Relaxed surfaces of W2SeS3 (P63/mmc)

Miller indices refer to the conventional cell with roughly a = 6.4 Å, c = 13.4 Å. A slab's termination, or an adsorbate's site, needn't be the most stable one. Unless it was free, the lattice is the bulk crystal's, which may come from another functional.

A (0001) slab (12 S, 4 Se and 8 W atoms), relaxed in r2SCAN:
24
Lattice="6.4259 0 0 -3.213 5.565 0 0 0 24.7607" pbc="T T F"
Se 3.213 1.855 7.37
S 0 1.857 7.508
S -1.605 4.637 7.508
S 1.605 4.637 7.508
W 1.582 0.913 9.06
W 4.844 0.913 9.06
W 0 3.71 9.06
W 3.213 3.738 9.06
S 0 1.857 10.611
S -1.605 4.637 10.611
S 1.605 4.637 10.611
Se 3.213 1.855 10.749
Se 0 3.71 14.012
S 1.608 0.928 14.15
S 4.818 0.928 14.15
S 3.213 3.708 14.15
W 0 1.827 15.701
W 3.213 1.855 15.701
W -1.631 4.652 15.701
W 1.631 4.652 15.701
S 1.608 0.928 17.253
S 4.818 0.928 17.253
S 3.213 3.708 17.253
Se 0 3.71 17.391
